Relaxed point defects in Ag2CrO4 (Pnma)

Each is one defect in a periodic cell, named by the atoms that it adds and removes. Nearby atoms may have rearranged, and its site needn't be the most stable one. Unless it was free, the lattice is the bulk crystal's, which may come from another functional.

One O vacancy (Ag32Cr16O63), relaxed in HSE06:
111
Lattice="10.2486 -6.993 0 -10.2486 -6.993 0 0 6.993 -11.313" pbc="T T T"
Ag -6.563 -1.815 -11.272
Ag 3.686 -1.694 -11.272
Cr -6.997 1.744 -11.142
Cr 3.264 1.744 -11.073
Ag 0.778 -3.837 -11.004
Ag -9.471 0.334 -11.003
O 1.639 1.746 -10.771
O 3.678 -3.895 -10.365
O -6.573 0.389 -10.368
O 3.936 0.418 -10.39
O 3.94 3.068 -10.39
O -8.686 -1.768 -9.881
O 6.66 -1.761 -9.887
O -3.589 -1.739 -9.889
O 1.561 -1.737 -9.88
O -1.061 -6.575 -9.478
O -1.061 -3.924 -9.477
O -1.202 0.418 -9.345
O -1.201 3.071 -9.344
O -3.364 -5.249 -9.075
O -3.518 1.744 -9.025
Cr -1.735 -5.249 -8.793
Cr -1.89 1.744 -8.686
Ag 1.688 -5.248 -8.612
Ag -1.431 -1.794 -8.625
Ag 8.818 -1.711 -8.622
Ag -5.074 -3.534 -8.49
Ag 5.164 -3.448 -8.525
Ag -5.08 -0.063 -8.532
Ag 5.183 0.02 -8.499
Ag 1.426 1.745 -8.392
Cr 1.865 -1.755 -8.279
Cr -8.383 -1.748 -8.279
O -6.762 -1.766 -7.972
O 3.487 -1.737 -7.973
O 1.221 -7.386 -7.636
O -9.079 -3.053 -7.588
O 1.221 -3.11 -7.635
O 1.17 -0.45 -7.588
O -1.448 -5.25 -7.197
O 3.571 -5.245 -7.079
O -1.62 1.743 -7.092
O 3.438 1.749 -7.007
O -3.928 -3.108 -6.545
O 6.306 -3.059 -6.518
O -3.947 -0.45 -6.519
O 6.316 -0.401 -6.544
O -1.635 -8.73 -6.217
O -1.634 -1.765 -6.22
Cr -3.248 -1.776 -5.873
Cr 7 -1.731 -5.871
Ag -3.614 -5.251 -5.803
Ag 6.542 -5.252 -5.761
Ag -0.016 -6.978 -5.698
Ag -0.018 -3.518 -5.7
Ag -10.229 -3.496 -5.64
Ag -6.586 -1.753 -5.567
Ag 3.66 -1.739 -5.568
Ag 0.02 -0.006 -5.639
Cr 3.268 -5.244 -5.484
Cr -7.009 -5.244 -5.402
O 1.647 -5.247 -5.181
O 1.639 1.747 -4.994
O -6.294 -6.577 -4.777
O 3.938 -6.572 -4.802
O -6.297 -3.91 -4.777
O 3.934 -3.914 -4.804
O -3.509 -8.71 -4.271
O -3.506 -1.791 -4.273
O 1.533 -8.753 -4.197
O 1.533 -1.737 -4.196
O -1.151 -6.577 -3.702
O -1.149 -3.918 -3.703
O 9.045 -3.915 -3.739
O -1.205 0.413 -3.738
O -3.455 -5.246 -3.403
O 6.729 -5.246 -3.391
Cr 8.359 -5.247 -3.075
Cr -1.84 -5.247 -3.049
Ag -1.421 -8.766 -2.863
Ag -5.052 -7.046 -2.899
Ag -5.045 -3.436 -2.907
Ag -1.422 -1.729 -2.862
Ag 5.105 -6.979 -2.819
Ag 1.477 -5.246 -2.783
Ag 5.12 -3.493 -2.836
Cr 1.828 -8.722 -2.605
Ag -8.978 -5.246 -2.574
Cr 1.828 -1.769 -2.605
O 3.454 -8.747 -2.31
O 3.454 -1.743 -2.31
O 1.191 -7.366 -1.953
O 1.192 -3.126 -1.953
O 1.117 -10.01 -1.888
O 1.117 -0.482 -1.887
O 8.637 -5.246 -1.495
O -6.756 -5.247 -1.409
O -1.601 -5.246 -1.445
O 3.561 -5.25 -1.351
O -3.979 -10.053 -0.859
O 6.274 -7.429 -0.855
O -4.116 -7.396 -0.815
O -4.12 -3.093 -0.815
O -1.75 -8.616 -0.533
O -1.75 -1.879 -0.533
Cr 6.907 -8.781 -0.184
Cr -3.342 -8.704 -0.185
Ag -3.677 -5.243 -0.116
Ag 6.657 -5.243 -0.118
Ag -0.028 -6.997 -0.002
Ag -0.028 -3.497 -0.001

N in place of one O atom (Ag32Cr16NO63, charge -1), loosely relaxed in r2SCAN:
112
Lattice="10.0317 -6.943 0 -10.0317 -6.943 0 0 -6.943 -11.0135" pbc="T T T"
Ag 0.009 -13.931 -11.01
Cr -6.818 -12.151 -10.952
Ag 6.402 -12.149 -10.998
Ag 0.009 -10.372 -11.007
Ag 0.111 -17.48 -10.949
Ag -6.354 -15.617 -10.927
Ag 3.674 -15.633 -10.928
Ag -9.917 -13.767 -10.946
Cr 3.175 -12.156 -10.92
N 1.57 -19.093 -10.644
O 1.53 -12.153 -10.594
O -6.09 -13.517 -10.259
O -6.087 -10.787 -10.257
O 3.859 -13.501 -10.231
O 3.859 -10.809 -10.234
O 1.49 -15.61 -9.727
O 1.491 -8.69 -9.728
O -3.477 -15.652 -9.526
O -3.479 -8.646 -9.525
O -1.132 -13.498 -9.084
O -1.135 -10.805 -9.084
O -1.218 -17.756 -9.01
O -1.217 -6.545 -9.007
O -3.457 -12.153 -8.711
O 6.494 -12.149 -8.62
Cr -1.816 -12.152 -8.395
Ag -8.414 -12.149 -8.439
Ag -1.331 -15.62 -8.304
Ag -5.021 -13.89 -8.298
Ag 4.997 -13.904 -8.268
Cr 8.151 -12.15 -8.304
Ag -5.022 -10.413 -8.296
Ag 4.994 -10.397 -8.269
Ag -1.333 -8.683 -8.305
Ag 1.353 -12.149 -8.212
Cr 1.819 -15.623 -8.109
Cr 1.819 -8.675 -8.11
O 3.472 -15.603 -7.812
O 3.472 -8.696 -7.813
O 1.174 -16.987 -7.432
O 1.129 -14.283 -7.409
O 1.13 -10.016 -7.41
O 1.172 -7.312 -7.434
O -6.533 -12.153 -7.011
O 3.492 -12.152 -6.987
O -1.504 -12.152 -6.773
O 8.492 -12.148 -6.684
O -3.884 -14.281 -6.351
O -3.884 -10.02 -6.352
O 6.149 -10.024 -6.308
O -3.88 -7.333 -6.309
O -1.558 -15.621 -5.935
O -1.557 -8.679 -5.936
Ag -3.694 -12.15 -5.612
Cr -3.206 -8.686 -5.631
Cr 6.825 -8.673 -5.629
Ag -0.009 -13.889 -5.481
Ag 6.327 -12.15 -5.502
Ag -0.006 -10.409 -5.481
Ag 10.003 -10.427 -5.524
Ag -0.031 -6.93 -5.525
Cr -6.87 -12.156 -5.391
Cr 3.172 -12.151 -5.364
Ag -6.349 -8.675 -5.446
Ag 3.682 -8.69 -5.446
O 1.515 -5.21 -5.083
O 1.525 -12.151 -5.049
O 3.852 -13.495 -4.672
O -6.193 -10.813 -4.696
O 3.855 -10.81 -4.671
O 3.839 -6.554 -4.694
O -8.517 -8.746 -4.29
O 1.514 -8.619 -4.291
O -3.531 -8.706 -4.014
O 6.5 -8.652 -4.013
O -1.207 -13.498 -3.592
O -1.208 -10.799 -3.598
O -1.174 -6.553 -3.562
O -1.174 -3.858 -3.564
O -3.535 -12.151 -3.238
O -3.49 -5.208 -3.148
Cr -1.887 -12.147 -2.91
Cr -1.837 -5.205 -2.858
Ag -5.025 -10.407 -2.756
Ag -1.377 -8.679 -2.778
Ag 8.656 -8.677 -2.776
Ag 5.007 -6.953 -2.754
Cr -8.21 -8.713 -2.665
Cr 1.82 -8.65 -2.666
Ag 1.326 -5.209 -2.718
Ag 1.339 -12.153 -2.648
Ag 4.961 -10.454 -2.646
Ag -5.072 -6.906 -2.648
O -6.564 -8.698 -2.326
O 3.466 -8.664 -2.326
O 1.12 -14.309 -2.022
O 1.118 -9.996 -2.021
O 1.135 -7.321 -1.945
O 1.137 -3.098 -1.942
O 3.537 -12.152 -1.601
O 3.491 -5.212 -1.527
O -1.595 -12.145 -1.294
O -1.489 -5.206 -1.247
O -3.841 -10.042 -0.825
O 6.352 -9.991 -0.841
O -3.682 -7.364 -0.843
O 6.195 -7.313 -0.824
O -1.445 -8.831 -0.383
O -1.442 -1.582 -0.38
Cr -3.106 -8.735 -0.12
Cr 6.929 -8.62 -0.119
Ag -3.733 -5.206 -0.072

N in place of one O atom (Ag32Cr16NO63, charge +1, atomic moments summing to 1.9 μB), relaxed in r2SCAN:
112
Lattice="10.0317 -6.943 0 -10.0317 -6.943 0 0 -6.943 -11.0135" pbc="T T T"
Ag 0.031 -17.367 -10.989
Ag 3.568 -15.646 -10.96
Ag 0.029 -13.896 -10.978
Ag -6.352 -15.629 -10.947
Cr -6.844 -12.163 -10.815
Cr 3.181 -12.151 -10.839
O 1.545 -19.111 -10.471
O 1.532 -12.129 -10.53
O -6.149 -13.512 -10.15
O 3.871 -10.808 -10.155
O 3.835 -13.517 -10.145
O -6.165 -10.809 -10.127
O 1.542 -8.652 -9.767
O 1.432 -15.603 -9.749
O -3.437 -15.621 -9.5
O -3.509 -8.722 -9.526
O -1.249 -17.847 -9.133
O -1.191 -13.54 -9.064
O -1.118 -10.859 -9.094
O -1.229 -6.635 -9.123
O 6.453 -12.261 -8.721
O -3.495 -12.127 -8.713
Cr -1.84 -12.174 -8.392
Cr 8.116 -12.246 -8.427
Ag -1.201 -15.725 -8.333
Ag -4.962 -13.899 -8.261
Ag 4.938 -13.943 -8.267
Ag -1.35 -8.746 -8.341
Ag 1.365 -12.084 -8.158
Ag -5.046 -10.446 -8.221
Ag 5.041 -10.409 -8.249
Cr 1.803 -15.582 -8.118
Ag -8.744 -11.995 -8.066
Cr 1.846 -8.61 -8.149
O 3.517 -15.668 -7.836
O 3.49 -8.648 -7.815
O 1.185 -7.228 -7.502
N 1.061 -16.912 -7.431
O 1.187 -14.202 -7.374
O 1.132 -9.93 -7.435
O -6.523 -12.108 -6.955
O 3.498 -12.142 -6.974
O -1.516 -12.158 -6.772
O 8.464 -12.243 -6.814
O -3.864 -10.058 -6.369
O -3.924 -7.353 -6.397
O -3.84 -14.29 -6.318
O 6.218 -10.032 -6.329
O -1.571 -8.66 -5.986
O -1.485 -15.602 -5.933
Cr -3.216 -8.685 -5.687
Ag 0.078 -17.31 -5.583
Ag -3.65 -12.161 -5.56
Ag 6.349 -12.183 -5.602
Cr 6.88 -8.684 -5.63
Ag 0.009 -6.903 -5.567
Ag 0.001 -13.865 -5.54
Ag 0.014 -10.383 -5.502
Ag -6.451 -8.68 -5.48
Ag 3.638 -8.67 -5.454
Cr 3.175 -12.148 -5.353
Cr -6.819 -12.129 -5.331
O 1.521 -12.168 -5.04
O 1.559 -5.163 -5.011
O 3.871 -13.485 -4.665
O 3.841 -10.795 -4.668
O 3.884 -6.548 -4.67
O -6.124 -10.795 -4.64
O 1.496 -8.671 -4.257
O -8.514 -8.666 -4.236
O -3.527 -8.672 -4.069
O 6.548 -8.693 -4.018
O -1.095 -3.865 -3.726
O -1.125 -13.502 -3.638
O -1.166 -10.799 -3.607
O -1.154 -6.566 -3.638
O -3.447 -5.18 -3.253
O -3.463 -12.174 -3.203
Cr -1.793 -5.188 -2.979
Cr -1.81 -12.164 -2.92
Ag 5.015 -10.414 -2.759
Ag -1.398 -8.674 -2.826
Ag 8.698 -8.7 -2.807
Ag 1.362 -12.146 -2.657
Ag -4.996 -10.417 -2.71
Ag -4.998 -6.918 -2.731
Ag 5.007 -6.945 -2.726
Ag 1.352 -5.209 -2.651
Cr -8.187 -8.67 -2.614
Cr 1.813 -8.674 -2.634
O -6.541 -8.664 -2.293
O 3.461 -8.677 -2.313
O 1.155 -14.275 -1.921
O 1.134 -10.019 -1.943
O 1.13 -7.333 -1.937
O 1.166 -3.075 -1.93
O 3.476 -12.151 -1.425
O -1.462 -5.151 -1.367
O 3.502 -5.217 -1.442
O -1.475 -12.176 -1.306
O -3.846 -10.022 -0.791
O 6.154 -10.039 -0.834
O -3.839 -7.33 -0.802
O 6.156 -7.346 -0.805
O -1.51 -8.682 -0.458
O -1.548 -1.756 -0.454
Cr -3.15 -8.675 -0.111
Cr 6.835 -8.7 -0.131
Ag -3.618 -5.205 -0.109
Ag 6.386 -5.215 -0.103
Ag 0.001 -13.88 0
Ag -0.009 -3.475 -0.02

N in place of one O atom (Ag32Cr16NO63, atomic moments summing to 0.9 μB), loosely relaxed in r2SCAN:
112
Lattice="10.0317 -6.943 0 -10.0317 -6.943 0 0 -6.943 -11.0135" pbc="T T T"
Ag 0.122 -17.42 -10.957
Ag 0.007 -13.908 -11.008
Ag -9.909 -13.831 -10.952
Cr -6.877 -12.157 -10.954
Ag 0.005 -10.4 -11.007
Ag -6.357 -15.645 -10.934
Ag 3.67 -15.612 -10.936
Cr 3.195 -12.156 -10.889
N 1.449 -19.097 -10.627
O 1.551 -12.155 -10.559
O -6.186 -13.518 -10.269
O -6.181 -10.797 -10.272
O 3.882 -13.5 -10.2
O 3.887 -10.813 -10.2
O 1.494 -15.618 -9.733
O 1.495 -8.688 -9.734
O -3.474 -15.664 -9.529
O -3.481 -8.639 -9.529
O -1.141 -17.749 -9.08
O -1.169 -13.499 -9.099
O -1.171 -10.807 -9.098
O -1.144 -6.559 -9.077
O -3.5 -12.154 -8.726
O 6.569 -12.15 -8.674
Cr -1.852 -12.154 -8.409
Cr 8.222 -12.152 -8.378
Ag -8.399 -12.15 -8.427
Ag -1.352 -15.624 -8.299
Ag -5.036 -13.903 -8.308
Ag -5.039 -10.401 -8.308
Ag -1.355 -8.684 -8.299
Ag 5.017 -13.878 -8.247
Ag 1.352 -12.151 -8.187
Ag 5.017 -10.423 -8.247
Cr 1.825 -15.624 -8.112
Cr 1.826 -8.678 -8.113
O 3.477 -15.608 -7.815
O 3.479 -8.694 -7.817
O 1.176 -16.982 -7.43
O 1.134 -14.284 -7.417
O 1.137 -10.018 -7.416
O 1.176 -7.32 -7.431
O -6.548 -12.153 -7.006
O 3.517 -12.154 -6.988
O -1.534 -12.154 -6.791
O 8.545 -12.15 -6.76
O -3.881 -14.29 -6.354
O -3.884 -10.014 -6.354
O 6.167 -10.036 -6.309
O -3.865 -7.324 -6.311
O -1.549 -15.619 -5.94
O -1.55 -8.684 -5.94
Ag -3.707 -12.152 -5.616
Cr -3.2 -8.684 -5.634
Cr 6.833 -8.677 -5.633
Ag -0.017 -13.878 -5.499
Ag 6.378 -12.152 -5.528
Ag -0.013 -10.422 -5.498
Ag 10.017 -10.421 -5.524
Ag -0.016 -6.94 -5.527
Cr -6.876 -12.155 -5.383
Cr 3.187 -12.153 -5.368
Ag -6.364 -8.674 -5.436
Ag 3.668 -8.692 -5.438
O 1.536 -12.153 -5.071
O 1.512 -5.211 -5.06
O 3.859 -13.496 -4.668
O -6.196 -10.811 -4.693
O 3.862 -10.811 -4.668
O 3.836 -6.556 -4.692
O -8.525 -8.695 -4.237
O 1.508 -8.674 -4.238
O -3.525 -8.705 -4.017
O 6.508 -8.654 -4.015
O -1.18 -13.499 -3.584
O -1.183 -10.803 -3.589
O -1.153 -6.555 -3.574
O -1.156 -3.861 -3.575
O -3.518 -12.153 -3.247
O -3.47 -5.21 -3.151
Cr -1.872 -12.151 -2.908
Cr -1.815 -5.208 -2.868
Ag -5.018 -10.408 -2.766
Ag -1.378 -8.677 -2.794
Ag 8.655 -8.683 -2.79
Ag 5.013 -6.956 -2.764
Ag 1.315 -12.156 -2.709
Ag 4.994 -10.449 -2.675
Ag -5.042 -6.911 -2.672
Ag 1.357 -5.212 -2.692
Cr -8.204 -8.692 -2.62
Cr 1.829 -8.676 -2.621
O -6.554 -8.682 -2.306
O 3.478 -8.684 -2.307
O 1.132 -14.294 -1.931
O 1.134 -10.017 -1.932
O 1.159 -7.329 -1.924
O 1.162 -3.096 -1.921
O 3.491 -12.158 -1.58
O 3.503 -5.215 -1.497
O -1.586 -12.148 -1.291
O -1.458 -5.208 -1.257
O -3.844 -10.032 -0.833
O 6.337 -10.003 -0.83
O -3.695 -7.357 -0.83
O 6.19 -7.327 -0.832
O -1.441 -8.831 -0.396
O -1.441 -1.588 -0.39
Cr -3.106 -8.734 -0.123
Cr 6.925 -8.627 -0.122
Ag -3.686 -5.208 -0.085
Ag 6.395 -5.207 -0.024

N in place of one O atom (Ag32Cr16NO63, charge +3), loosely relaxed in r2SCAN:
112
Lattice="10.0317 -6.943 0 -10.0317 -6.943 0 0 -6.943 -11.0135" pbc="T T T"
Ag 0.014 -10.395 -10.999
Ag 0.008 -6.95 -10.987
Ag -6.379 -15.581 -10.91
Ag 3.588 -15.603 -10.93
Cr 3.217 -12.183 -10.858
Cr -6.874 -12.113 -10.764
O 1.557 -12.175 -10.614
O 1.501 -19.085 -10.46
O 3.855 -10.812 -10.182
O -6.19 -13.451 -10.077
O 3.861 -13.524 -10.092
O -6.237 -10.736 -10.062
O 1.463 -15.437 -9.806
O 1.507 -8.687 -9.719
O -3.379 -15.645 -9.503
O -3.498 -8.634 -9.487
O -1.098 -13.586 -9.091
O 8.896 -13.431 -9.089
O -1.103 -10.875 -9.128
O -0.926 -17.681 -8.998
O -3.429 -12.195 -8.769
O 6.653 -11.983 -8.734
Ag -1.292 -15.638 -8.613
Cr -1.801 -12.199 -8.423
Cr 8.271 -12.084 -8.37
Ag -4.961 -10.319 -8.35
Ag -1.274 -8.693 -8.403
Ag 5.064 -13.857 -8.315
Ag 1.579 -11.953 -8.298
Ag 5.06 -10.328 -8.307
Cr 1.273 -15.444 -8.205
Ag -5.008 -13.842 -8.17
Ag -8.707 -12.137 -8.118
Cr 1.839 -8.656 -8.1
O 3.489 -8.669 -7.793
O 1.099 -14.058 -7.393
O 1.13 -9.965 -7.371
O 1.157 -7.297 -7.435
N 1.249 -17.098 -7.26
O 2.422 -16.499 -7.204
O 3.526 -12.25 -6.986
O -6.614 -12.241 -6.997
O -1.53 -12.149 -6.805
O 8.544 -12.149 -6.753
O -3.923 -9.982 -6.455
O 6.253 -9.976 -6.382
O -3.902 -7.282 -6.442
O -3.705 -14.246 -6.343
O -1.573 -8.652 -6.063
O -1.381 -15.649 -6.021
Cr -3.217 -8.64 -5.764
Cr 6.978 -8.669 -5.68
Ag -3.674 -12.079 -5.603
Ag 6.33 -12.119 -5.626
Ag -0.082 -13.715 -5.54
Ag -9.934 -10.352 -5.482
Ag 0.027 -6.948 -5.49
Cr -6.851 -12.218 -5.362
Cr 3.217 -12.205 -5.362
Ag 0.028 -10.346 -5.442
Ag 3.745 -8.773 -5.436
Ag -6.196 -8.749 -5.157
O 1.575 -12.132 -5.027
O 1.535 -5.125 -4.99
O -6.037 -10.92 -4.724
O 3.968 -10.881 -4.706
O 3.799 -6.648 -4.696
O 3.862 -13.558 -4.637
O 1.574 -8.726 -4.281
O -8.516 -8.734 -4.211
O 6.653 -8.689 -4.068
O -3.538 -8.646 -4.147
O -1.098 -3.821 -3.707
O -1.153 -13.482 -3.621
O -1.219 -10.784 -3.617
O -1.167 -6.534 -3.627
O -3.458 -5.143 -3.272
O -3.512 -12.182 -3.237
Cr -1.812 -5.154 -2.983
Cr -1.865 -12.15 -2.93
Ag -1.44 -8.654 -2.93
Ag 8.682 -8.665 -2.78
Ag 5.042 -7.007 -2.796
Ag 1.394 -12.195 -2.659
Ag -5.055 -10.453 -2.699
Ag 5.042 -10.383 -2.745
Cr 1.844 -8.711 -2.654
Ag -5.044 -6.853 -2.68
Cr -8.213 -8.704 -2.586
Ag 1.386 -5.227 -2.626
O -6.565 -8.684 -2.266
O 3.485 -8.702 -2.277
O 1.154 -10.058 -1.98
O 1.135 -7.366 -1.998
O 1.117 -14.302 -1.911
O 1.157 -3.112 -1.886
O 3.476 -12.119 -1.364
O 3.583 -5.28 -1.449
O -1.51 -5.127 -1.36
O -1.548 -12.153 -1.307
O -3.881 -10.017 -0.805
O 6.142 -10.01 -0.769
O -3.912 -7.332 -0.782
O 6.146 -7.332 -0.808
O -1.552 -8.662 -0.557
O -1.545 -1.718 -0.431
Ag -0.107 -10.517 -0.167
Ag -0.119 -6.806 -0.185
Cr -3.177 -8.675 -0.15
Cr 6.837 -8.66 -0.105
Ag -3.678 -5.194 -0.124
Ag 6.369 -5.216 -0.087

N in place of one O atom (Ag32Cr16NO63, charge +2, atomic moments summing to 0.8 μB), loosely relaxed in r2SCAN:
112
Lattice="10.0317 -6.943 0 -10.0317 -6.943 0 0 -6.943 -11.0135" pbc="T T T"
Ag 0.006 -10.376 -11.002
Ag 0.02 -6.955 -11.002
Ag -6.368 -15.581 -10.928
Ag 3.583 -15.602 -10.927
Cr 3.206 -12.179 -10.861
Cr -6.876 -12.119 -10.779
O 1.549 -12.16 -10.616
O 1.506 -19.094 -10.456
O 3.854 -10.813 -10.192
O -6.18 -13.453 -10.098
O 3.833 -13.523 -10.083
O -6.235 -10.745 -10.081
O 1.362 -15.551 -9.859
O 1.53 -8.684 -9.727
O -3.487 -15.625 -9.534
O -3.511 -8.625 -9.495
O -1.12 -13.496 -9.112
O -1.125 -10.802 -9.1
O -1.121 -6.504 -9.059
O -0.941 -17.705 -8.995
O -3.455 -12.158 -8.778
O 6.654 -12 -8.727
Ag -1.407 -15.591 -8.428
Cr -1.82 -12.149 -8.428
Cr 8.281 -12.087 -8.362
Ag -4.942 -10.294 -8.372
Ag -1.27 -8.662 -8.397
Ag 5.071 -13.856 -8.318
Ag 1.55 -11.993 -8.295
Ag 5.074 -10.326 -8.315
Cr 1.394 -15.439 -8.235
Ag -4.996 -13.831 -8.174
Ag -8.687 -12.132 -8.121
Cr 1.858 -8.658 -8.109
O 3.506 -8.664 -7.801
O 1.125 -14.075 -7.372
O 1.165 -9.976 -7.383
O 1.177 -7.3 -7.435
N 1.369 -17.085 -7.279
O 2.555 -16.53 -7.238
O -6.576 -12.274 -6.986
O 3.524 -12.238 -6.976
O -1.545 -12.141 -6.801
O 8.559 -12.128 -6.737
O -3.925 -9.974 -6.443
O 6.227 -9.975 -6.353
O -3.9 -7.282 -6.431
O -3.719 -14.244 -6.315
O -1.569 -8.65 -6.054
O -1.406 -15.657 -5.997
Cr -3.211 -8.637 -5.752
Cr 6.957 -8.669 -5.651
Ag -0.115 -13.704 -5.574
Ag -3.658 -12.073 -5.589
Ag 6.33 -12.12 -5.63
Ag -9.877 -10.334 -5.502
Ag 0.033 -10.337 -5.452
Ag -0.007 -6.912 -5.535
Cr -6.831 -12.238 -5.355
Cr 3.207 -12.205 -5.354
Ag 3.717 -8.782 -5.448
Ag -6.168 -8.754 -5.156
O 1.567 -12.138 -5.03
O 1.557 -5.153 -4.999
O -6.026 -10.933 -4.719
O 3.948 -10.881 -4.686
O 3.81 -6.667 -4.673
O 3.854 -13.562 -4.641
O 1.556 -8.752 -4.278
O -8.488 -8.773 -4.239
O -3.526 -8.641 -4.135
O 6.629 -8.689 -4.037
O -1.081 -3.825 -3.718
O -1.134 -13.467 -3.612
O -1.224 -10.774 -3.616
O -1.165 -6.535 -3.645
O -3.446 -5.132 -3.278
O -3.5 -12.188 -3.223
Cr -1.798 -5.151 -2.993
Cr -1.852 -12.14 -2.919
Ag -1.44 -8.645 -2.881
Ag 8.703 -8.662 -2.799
Ag 5.024 -7.007 -2.776
Ag 1.367 -12.207 -2.665
Ag -5.064 -10.484 -2.69
Ag 5.034 -10.392 -2.742
Ag -5.057 -6.834 -2.69
Cr -8.202 -8.73 -2.61
Cr 1.823 -8.732 -2.649
Ag 1.364 -5.25 -2.636
O -6.555 -8.704 -2.284
O 3.464 -8.72 -2.277
O 1.119 -14.328 -1.95
O 1.133 -10.075 -1.965
O 1.113 -7.385 -1.994
O 1.163 -3.129 -1.903
O 3.568 -5.286 -1.456
O 3.463 -12.131 -1.384
O -1.491 -5.132 -1.371
O -1.525 -12.137 -1.297
O -3.885 -10.02 -0.828
O 6.137 -10.003 -0.78
O -3.912 -7.318 -0.821
O 6.13 -7.319 -0.81
O -1.57 -8.66 -0.504
O -1.562 -1.702 -0.447
Cr -3.208 -8.668 -0.154
Ag -0.12 -6.82 -0.16
Ag -0.114 -10.493 -0.123
Cr 6.827 -8.65 -0.114
Ag -3.662 -5.192 -0.135
Ag 6.385 -5.205 -0.073

V in place of one Cr atom (Ag32Cr15O64V, charge -1), loosely relaxed in r2SCAN:
112
Lattice="10.0317 -6.943 0 -10.0317 -6.943 0 0 -6.943 -11.0135" pbc="T T T"
Ag 0.019 -17.371 -10.997
Ag -10.015 -13.874 -10.996
Ag -6.347 -15.62 -10.939
Ag 3.682 -15.635 -10.939
V -6.82 -12.157 -10.914
Cr 3.188 -12.156 -10.916
O 1.474 -19.095 -10.614
O 1.541 -12.153 -10.594
O -6.119 -13.549 -10.174
O 3.868 -13.501 -10.226
O -6.115 -10.764 -10.177
O 3.87 -10.81 -10.226
O 1.488 -15.595 -9.735
O 1.487 -8.71 -9.734
O -3.473 -15.644 -9.526
O -3.476 -8.659 -9.525
O -1.124 -13.497 -9.073
O -1.126 -10.805 -9.074
O -1.181 -17.751 -9.044
O -1.183 -6.547 -9.042
O -3.444 -12.152 -8.696
O 6.525 -12.148 -8.662
Cr -1.806 -12.151 -8.38
Ag -1.338 -15.62 -8.312
Ag -5.014 -13.888 -8.259
Ag 5.008 -13.899 -8.275
Ag -8.602 -12.151 -8.299
Cr 8.177 -12.148 -8.346
Ag -5.013 -10.414 -8.261
Ag 5.006 -10.4 -8.275
Ag -1.34 -8.681 -8.312
Ag 1.355 -12.15 -8.218
Cr 1.818 -15.61 -8.119
Cr 1.815 -8.691 -8.118
O 3.465 -15.591 -7.81
O 3.462 -8.711 -7.809
O 1.158 -16.969 -7.434
O 1.131 -14.272 -7.416
O 1.131 -10.03 -7.413
O 1.155 -7.332 -7.436
O -6.545 -12.151 -6.997
O 3.498 -12.151 -7.014
O -1.493 -12.15 -6.755
O 8.509 -12.148 -6.726
O -3.877 -14.276 -6.341
O -3.88 -10.024 -6.342
O 6.166 -10.023 -6.332
O -3.866 -7.333 -6.331
O -1.548 -15.616 -5.941
O -1.55 -8.684 -5.941
Ag -3.675 -12.15 -5.58
Cr -3.199 -8.682 -5.636
Cr 6.834 -8.675 -5.636
Ag -0.002 -13.884 -5.484
Ag 6.346 -12.149 -5.543
Ag -0.002 -10.416 -5.482
Ag 10.017 -10.418 -5.513
Ag -0.016 -6.939 -5.513
Cr -6.865 -12.151 -5.38
Cr 3.184 -12.151 -5.39
Ag -6.372 -8.681 -5.45
Ag 3.659 -8.68 -5.45
O 1.54 -12.151 -5.058
O 1.52 -5.208 -5.064
O 3.868 -13.496 -4.704
O -6.181 -10.807 -4.688
O 3.869 -10.807 -4.703
O 3.849 -6.553 -4.689
O -8.536 -8.704 -4.27
O 1.495 -8.654 -4.268
O -3.526 -8.686 -4.02
O 6.508 -8.67 -4.02
O -1.164 -13.499 -3.571
O -1.165 -10.803 -3.571
O -1.165 -6.554 -3.568
O -1.165 -3.861 -3.569
O -3.49 -12.151 -3.205
O -3.485 -5.208 -3.19
Cr -1.842 -12.151 -2.882
Cr -1.842 -5.207 -2.873
Ag -5.014 -10.414 -2.757
Ag -1.365 -8.677 -2.809
Ag 8.669 -8.681 -2.809
Ag 5.018 -6.945 -2.757
Ag 1.444 -12.15 -2.66
Ag 4.965 -10.445 -2.699
Ag -5.069 -6.911 -2.697
Ag 1.335 -5.207 -2.702
Cr -8.207 -8.7 -2.648
Cr 1.824 -8.658 -2.646
O -6.56 -8.708 -2.334
O 3.471 -8.651 -2.333
O 1.156 -14.296 -1.963
O 1.155 -10.005 -1.962
O 1.138 -7.32 -1.941
O 1.137 -3.094 -1.941
O 3.601 -12.154 -1.591
O 3.507 -5.211 -1.523
O -1.53 -12.15 -1.265
O -1.526 -5.207 -1.253
O -3.839 -10.038 -0.832
O 6.245 -10.008 -0.833
O -3.785 -7.349 -0.833
O 6.194 -7.32 -0.83
O -1.493 -8.725 -0.432
O -1.493 -1.691 -0.431
Cr -3.146 -8.702 -0.131
Cr 6.886 -8.656 -0.129
Ag -3.746 -5.207 -0.05
Ag 0.004 -6.952 0
Ag 6.386 -5.207 -0.026
Ag 0.005 -3.465 0.001
